Relaxed point defects in Zr5BN4 (I4/m)

Each is one defect in a periodic cell, named by the atoms that it adds and removes. Nearby atoms may have rearranged, and its site needn't be the most stable one. Unless it was free, the lattice is the bulk crystal's, which may come from another functional.

Ba in place of one Zr atom (B8BaN32Zr39), relaxed in r2SCAN:
80
Lattice="-7.3602 7.3602 0 7.3602 0 9.2579 14.7204 14.7204 18.5157" pbc="T T T"
N -1.46 4.431 2.318
Zr -5.128 8.077 2.325
N 0.756 5.147 4.639
N -2.215 6.609 4.627
Zr 0.003 7.358 4.63
Zr -2.95 8.821 4.63
B -3.666 11.045 4.641
Zr 1.466 2.958 4.668
N 4.423 1.453 6.934
Zr 3.679 3.675 6.949
Zr 0.738 5.149 6.947
N 2.934 5.897 6.939
B 0.008 7.369 6.945
Zr 2.232 8.077 6.933
Zr -0.762 9.568 6.911
N -1.46 11.792 6.94
N 6.351 2.145 9.258
Zr 5.874 4.398 9.258
Zr 2.973 5.867 9.258
N 5.144 6.59 9.258
N 2.339 7.918 9.258
Zr 4.457 8.822 9.258
Ba 1.371 10.247 9.258
N 0.704 12.711 9.258
Zr 8.092 5.162 11.568
Zr 5.147 6.629 11.575
B 7.356 7.367 11.58
N 4.436 8.824 11.578
Zr 6.628 9.589 11.577
Zr 3.708 11.052 11.589
N 5.91 11.801 11.583
N 2.926 13.261 11.581
Zr 2.211 15.45 11.573
N 8.828 2.93 11.799
Zr 8.826 10.319 13.847
Zr 10.319 5.897 13.888
N 9.583 8.109 13.879
N 6.606 9.578 13.881
Zr 5.904 11.777 13.89
N 8.116 12.508 13.877
N 5.146 13.969 13.888
Zr 4.41 16.182 13.886
N 8.828 10.291 15.974
Zr 12.507 6.629 16.199
N 11.797 8.824 16.196
Zr 11.068 11.052 16.184
Zr 8.092 12.522 16.205
N 10.286 13.261 16.192
B 7.356 14.728 16.193
Zr 9.571 15.45 16.201
Zr 6.628 16.95 16.197
N 5.91 19.162 16.191
Zr 14.71 7.396 18.516
N 13.972 9.605 18.516
B 11.172 11.083 18.516
Zr 13.307 11.796 18.516
Zr 10.33 13.276 18.516
N 12.509 13.971 18.516
Zr 14.684 14.689 18.516
N 9.532 15.477 18.516
Zr 11.725 16.153 18.516
Zr 8.813 17.671 18.516
B 11.034 18.382 18.516
N 8.124 19.866 18.516
N 16.183 10.285 20.807
Zr 15.459 12.509 20.826
Zr 12.501 13.988 20.837
B 14.728 14.73 20.828
N 11.783 16.174 20.84
Zr 11.039 18.395 20.825
N 10.294 20.618 20.834
Zr 13.958 16.929 20.863
Zr 17.679 13.257 23.143
Zr 14.724 14.718 23.144
B 11.055 18.405 23.132
Zr 13.265 19.137 23.142
N 16.943 15.469 23.152
N 13.966 16.938 23.15
Zr 19.861 13.988 25.452
N 16.183 17.646 25.482
